Relaxed structures: GaAs/In0.3125Al0.6875P on Al0.6875Ga0.3125As(001)

Each layer is strained to the substrate's lattice, and an alloy is one quasirandom cell.

Bulk In0.3125Al0.6875P, strained in its (001) plane (11 Al, 5 In and 16 P atoms), relaxed in r2SCAN+rVV10:
32
Lattice="8.0059 0 0 0 8.0059 0 0 0 11.0297" pbc="T T T"
In 0.006 4.037 0.693
Al 4.001 4.036 0.688
In 0.008 7.969 0.689
In 3.997 7.973 0.685
P 5.905 4.116 2.093
P 2.004 0.002 2.248
P 2.101 4.004 2.158
P 6.005 7.9 2.184
Al 2.017 2.019 3.529
In 5.99 2.025 3.529
Al 2.018 5.989 3.52
Al 5.99 5.987 3.523
P 7.996 5.99 4.83
P 0.098 2.01 4.94
P 4.014 6.003 4.853
P 3.904 2.002 4.964
Al 4.003 4.033 6.204
Al 8.004 4.031 6.2
Al 4.003 7.975 6.207
Al 8.004 7.973 6.204
P 6.002 4.002 7.531
P 2.002 4.113 7.469
P 2.011 7.897 7.494
P 5.991 0 7.554
In 2.022 2.017 8.885
Al 5.985 2.017 8.889
Al 2.017 5.989 8.884
Al 5.987 5.988 8.878
P 0.008 6.002 10.137
P 7.907 2.001 10.249
P 3.992 5.904 10.227
P 4.102 2.101 10.339

A superlattice of the two layers (15 Al, 24 As, 24 Ga, 9 In and 24 P atoms), relaxed in r2SCAN:
96
Lattice="8.0059 0 0 0 8.0059 0 0 0 33.4699" pbc="T T T"
Ga 0.025 4.017 0.738
Ga 0.023 7.992 0.697
Ga 3.98 7.992 0.742
Ga 3.98 4.018 0.752
As 6.014 0 2.104
As 6.009 4.003 2.12
As 1.999 4.021 2.172
As 1.99 7.989 2.153
Ga 1.998 1.998 3.54
Ga 6.008 1.999 3.522
Ga 6.008 6.007 3.523
Ga 1.997 6.009 3.571
As 4.008 1.999 4.936
As 8.001 2 4.941
As 4.014 6.007 4.946
As 7.994 6.006 4.951
Ga 4.007 0.002 6.348
Ga 8.001 0.002 6.348
Ga 4.007 4.001 6.347
Ga 8.001 4.001 6.348
As 2 0 7.749
As 6.005 0.001 7.755
As 1.999 4.003 7.753
As 6.006 4.002 7.759
Ga 1.998 1.998 9.158
Ga 6.007 1.998 9.16
Ga 1.998 6.007 9.161
Ga 6.007 6.007 9.162
As 4.004 1.999 10.553
As 8.003 1.992 10.571
As 4.003 6.007 10.559
As 8.004 6.014 10.577
Ga 4.005 0.003 11.962
Ga 8.001 0.004 12.005
Ga 4.006 4 11.952
Ga 8.001 4 11.963
As 2.006 3.995 13.346
As 2.024 0.01 13.384
As 5.979 0.002 13.403
As 5.997 3.999 13.365
Ga 2.024 5.988 14.748
Ga 2.024 2.02 14.785
Ga 5.978 2.017 14.801
Ga 5.978 5.987 14.79
As 0.005 2.002 16.141
As 0.02 6.003 16.106
As 3.993 2.102 16.241
As 3.976 5.903 16.206
In 0.03 4.019 17.749
In 0.035 7.989 17.747
In 3.972 7.99 17.739
Al 3.975 4.02 17.761
P 5.909 4.099 19.121
P 2.098 4.001 19.239
P 6.005 7.913 19.207
P 2.005 0.004 19.328
Al 5.99 5.988 20.538
Al 2.018 2.016 20.596
In 5.99 2.021 20.574
Al 2.018 5.99 20.582
P 4.026 6.003 21.886
P 7.985 5.989 21.862
P 0.093 2.01 21.986
P 3.91 2.002 22.011
Al 4.009 4.036 23.235
Al 8 4.033 23.231
Al 4.008 7.972 23.237
Al 8.001 7.97 23.233
P 2.002 4.115 24.488
P 2.011 7.896 24.512
P 5.992 -0.001 24.579
P 6.004 4.002 24.557
In 2.022 2.016 25.898
Al 5.988 2.016 25.904
Al 2.016 5.99 25.896
Al 5.989 5.989 25.892
P 0.009 6.003 27.142
P 3.993 5.906 27.228
P 7.906 1.999 27.262
P 4.106 2.099 27.347
In 0.004 4.04 28.725
Al 4.006 4.04 28.711
In 0.005 7.965 28.724
In 4.003 7.969 28.714
P 5.902 4.129 30.119
P 2.107 4.008 30.168
P 6.004 7.889 30.221
P 2.008 0 30.268
Al 2.023 2.024 31.523
In 5.986 2.03 31.531
Al 2.023 5.986 31.527
Al 5.986 5.983 31.569
P 0.013 5.98 32.838
P 0.103 2.024 32.908
P 3.992 6 32.881
P 3.901 2.007 32.952
